Relaxed structures: P42/mnm NiF2(100) on Pmn21 Te2SO7(010)

3 cells of NiF2(100) on 1 of Te2SO7(010), with [010] along [001]; the film is strained by −0.4% and −3.8% in the plane and +2.0% along its normal. The learned potential PET-MAD placed the film on the substrate, for up to three pairs of terminations. DFT then relaxed up to 6 Å on each side of the interface, with the rest of the substrate held and the rest of the film rigid, and the same atoms of each slab alone.

The interface (48 F, 24 Ni, 42 O, 6 S and 12 Te atoms), relaxed in r2SCAN+rVV10:
132
Lattice="4.5979 0 0 0 8.8242 0 0 0 56" pbc="T T F"
O 0.319 4.415 6.912
S 4.328 4.416 8.199
O 3.463 3.195 8.414
O 3.466 5.638 8.416
O 0.731 4.413 9.329
Te 2.303 2.673 10.182
Te 2.296 6.148 10.19
O 3.974 1.97 10.797
O 3.965 6.855 10.805
O 2.817 4.411 10.852
O 1.686 2.403 12.106
O 1.678 6.41 12.112
O 0.513 8.822 12.142
Te 4.594 1.777 12.712
Te 4.589 7.047 12.717
O 0.136 4.412 13.709
O 3.021 0 13.839
O 1.102 1.22 14.629
O 1.102 7.604 14.629
S 1.938 0 14.834
S 4.237 4.412 15.08
O 3.401 3.192 15.285
O 3.401 5.632 15.285
O 0.722 4.412 16.076
O 2.435 0 16.205
Te 2.282 2.643 17.183
Te 2.282 6.181 17.183
O 4.002 2.091 17.768
O 2.716 4.412 17.792
O 4.002 6.733 17.768
O 0.418 0 19.053
O 1.703 2.321 19.077
O 1.703 6.503 19.077
Te 4.58 1.769 19.662
Te 4.58 7.055 19.662
O 0.136 4.412 20.64
O 3.021 0 20.769
O 1.102 1.22 21.56
O 1.102 7.604 21.56
S 1.938 0 21.765
S 4.237 4.412 22.011
O 3.401 3.192 22.216
O 3.401 5.632 22.216
O 0.722 4.412 23.006
O 2.436 0 23.139
Te 2.286 2.645 24.122
Te 2.284 6.18 24.123
O 3.977 2.05 24.735
O 2.766 4.413 24.723
O 3.974 6.778 24.738
O 0.432 0.002 25.986
O 1.682 2.414 26.031
O 1.678 6.409 26.032
Te 0.004 1.755 26.646
Te 0.003 7.074 26.648
O 3.169 0.005 27.777
O 1.193 1.233 28.345
O 1.193 7.595 28.348
S 1.98 0.002 28.686
O 2.275 0.004 30.08
F 4.277 4.42 30.596
F 4.456 1.542 30.721
F 4.462 7.298 30.725
Ni 3.639 0.007 31.602
Ni 3.631 2.955 31.679
Ni 3.633 5.885 31.679
F 2.63 1.49 32.546
F 2.583 4.421 32.515
F 2.63 7.349 32.546
F 0.35 0.008 33.112
F 0.335 2.966 33.146
F 0.338 5.876 33.144
Ni 1.315 1.474 34.021
Ni 1.323 4.421 34.049
Ni 1.316 7.368 34.022
F 2.279 0.01 34.948
F 2.289 2.941 34.943
F 2.29 5.9 34.943
F 4.578 1.482 35.489
F 4.587 4.421 35.504
F 4.577 7.36 35.488
Ni 3.624 0.009 36.414
Ni 3.624 2.95 36.414
Ni 3.624 5.892 36.414
F 2.709 1.481 37.349
F 2.709 4.422 37.349
F 2.709 7.364 37.349
F 0.41 0.011 37.835
F 0.41 2.953 37.835
F 0.41 5.894 37.835
Ni 1.325 1.48 38.77
Ni 1.325 4.422 38.77
Ni 1.325 7.363 38.77
F 2.242 0.007 39.705
F 2.242 2.949 39.705
F 2.242 5.89 39.705
F 4.539 1.478 40.191
F 4.539 4.419 40.191
F 4.539 7.361 40.191
Ni 3.624 0.009 41.127
Ni 3.624 2.95 41.127
Ni 3.624 5.892 41.127
F 2.709 1.481 42.062
F 2.709 4.422 42.062
F 2.709 7.364 42.062
F 0.41 0.011 42.547
F 0.41 2.953 42.547
F 0.41 5.894 42.547
Ni 1.325 1.48 43.482
Ni 1.325 4.422 43.482
Ni 1.325 7.363 43.482
F 2.26 0.009 44.386
F 2.26 2.95 44.386
F 2.26 5.892 44.386
F 4.567 1.481 44.92
F 4.567 4.422 44.92
F 4.567 7.364 44.92
Ni 3.618 0.01 45.815
Ni 3.618 2.951 45.815
Ni 3.618 5.893 45.815
F 2.649 1.48 46.697
F 2.649 4.422 46.697
F 2.649 7.363 46.697
F 0.29 0.01 47.324
F 0.29 2.952 47.324
F 0.29 5.893 47.324
Ni 1.37 1.48 48.168
Ni 1.37 4.422 48.168
Ni 1.37 7.363 48.168
F 1.987 0.009 49.17
F 1.987 2.95 49.17
F 1.987 5.892 49.17

The strained slab of P42/mnm NiF2(100) alone (48 F and 24 Ni atoms), relaxed in r2SCAN+rVV10:
72
Lattice="4.5979 0 0 0 8.8242 0 0 0 32" pbc="T T F"
F 4.368 1.484 6.756
F 4.366 4.426 6.754
F 4.367 7.368 6.756
Ni 3.642 0.014 7.729
Ni 3.642 2.955 7.729
Ni 3.642 5.896 7.728
F 2.602 1.485 8.591
F 2.603 4.426 8.591
F 2.602 7.367 8.591
F 0.332 0.012 9.216
F 0.333 2.954 9.215
F 0.334 5.895 9.214
Ni 1.324 1.483 10.098
Ni 1.324 4.425 10.098
Ni 1.324 7.366 10.098
F 2.293 0.012 11.008
F 2.294 2.953 11.007
F 2.295 5.895 11.006
F 4.594 1.483 11.559
F 4.594 4.425 11.559
F 4.594 7.366 11.559
Ni 3.636 0.012 12.468
Ni 3.636 2.954 12.468
Ni 3.636 5.895 12.468
F 2.72 1.484 13.403
F 2.72 4.425 13.403
F 2.72 7.367 13.403
F 0.422 0.015 13.889
F 0.422 2.956 13.889
F 0.422 5.897 13.889
Ni 1.337 1.484 14.824
Ni 1.337 4.425 14.824
Ni 1.337 7.366 14.824
F 2.253 0.011 15.759
F 2.253 2.952 15.759
F 2.253 5.893 15.759
F 4.551 1.481 16.245
F 4.551 4.423 16.245
F 4.551 7.364 16.245
Ni 3.636 0.012 17.181
Ni 3.636 2.954 17.181
Ni 3.636 5.895 17.181
F 2.72 1.484 18.116
F 2.72 4.425 18.116
F 2.72 7.367 18.116
F 0.422 0.015 18.601
F 0.422 2.956 18.601
F 0.422 5.897 18.601
Ni 1.337 1.484 19.536
Ni 1.337 4.425 19.536
Ni 1.337 7.366 19.536
F 2.272 0.012 20.44
F 2.272 2.954 20.44
F 2.272 5.895 20.44
F 4.579 1.484 20.974
F 4.579 4.425 20.974
F 4.579 7.367 20.974
Ni 3.629 0.013 21.869
Ni 3.629 2.955 21.869
Ni 3.629 5.896 21.869
F 2.661 1.484 22.751
F 2.661 4.425 22.751
F 2.661 7.366 22.751
F 0.301 0.013 23.378
F 0.301 2.955 23.378
F 0.301 5.896 23.378
Ni 1.382 1.483 24.222
Ni 1.382 4.425 24.222
Ni 1.382 7.366 24.222
F 1.999 0.012 25.224
F 1.999 2.953 25.224
F 1.999 5.895 25.224
